Crystal record: PdFe15 (Pm-3m)

PdFe15 was built from MnFe15 (Pm-3m; itself a constructed crystal) by replacing Mn by Pd.

How was it computed?
PBEsol: plane-wave DFT (GPAW), gave the structure
MACE-MPA-0: machine-learned potential, relaxed for itself
r2SCAN: meta-GGA DFT (VASP), relaxed for itself
OFR2: meta-GGA DFT (VASP), at the PBEsol geometry

Computing times, on virtual CPUs of a shared Intel Xeon server
Method | k-points | One run
PBEsol (GPAW) | 6×6×6 | 2.1 min on 8 CPUs
r2SCAN (VASP) | 6×6×6 | not given
OFR2 (VASP) | 6×6×6 | not given
MACE-MPA-0 | n/a | under 1 s on 1 CPU
PBEsol+DMFT (w2dynamics) | 8×8×8 | not given
One run is the wall time to compute the 16-atom cell from scratch, at fixed geometry with those k-points, plus any analysis of its bands, orbitals and charges, which differs between methods. DMFT's k-points and times are for primitive cells, which can have fewer atoms, and one run covers its bands and all the iterations of its loop.

OFR2 is an orbital-free form of r2SCAN, made for metals, which takes the density's Laplacian in place of the kinetic energy density. The density of states is a broadened average over interpolated bands, and can be 20% or more from the value at the Fermi level itself. The spins were started parallel, and another order may lie lower.

Where are the atoms?
The crystal is cubic, Pm-3m (No. 221), with a = 5.677 Å. Its sites are Pd 1a (0, 0, 0); Fe 1b (1/2, 1/2, 1/2), 3c (0, 1/2, 1/2), 3d (0, 0, 1/2), 8g (0.255, 0.255, 0.255).

What does the calculation predict?
Property | PBEsol | MACE-MPA-0 | r2SCAN | OFR2
Formation energy (eV/atom) | 0.036 | 0.029 | −0.019 | n/a
Spin moment per atom (μB) | 2.21 | n/a | 2.56 | 2.32
Volume per atom (Å³) | 11.43 | 12.15 | 12.02 | n/a
Bulk modulus (GPa) | n/a | 186 | n/a | n/a
Density of states within 0.4 eV of E_F (states/eV per atom) | 0.95 | n/a | 0.68 | 0.85

It has no band gap in PBEsol, and the states at the Fermi level are mainly Fe d. Dynamical mean-field theory (PBEsol+DMFT in w2dynamics; U = 6.6 eV and J = 0.82 eV on Fe d; U = 5.1 eV and J = 0.7 eV on Pd d) describes the paramagnet at 600 K. Such results depend on U and J. The paramagnet is a bad metal, in which d electrons of Fe scatter too strongly to form quasiparticles, so it has no mass enhancement. It has unscreened d moments of up to 1.9 μB.

What is known of its stability?
At 0 K, MACE-MPA-0 finds no imaginary vibration at the zone centre. In PBEsol it is unstable against its elements.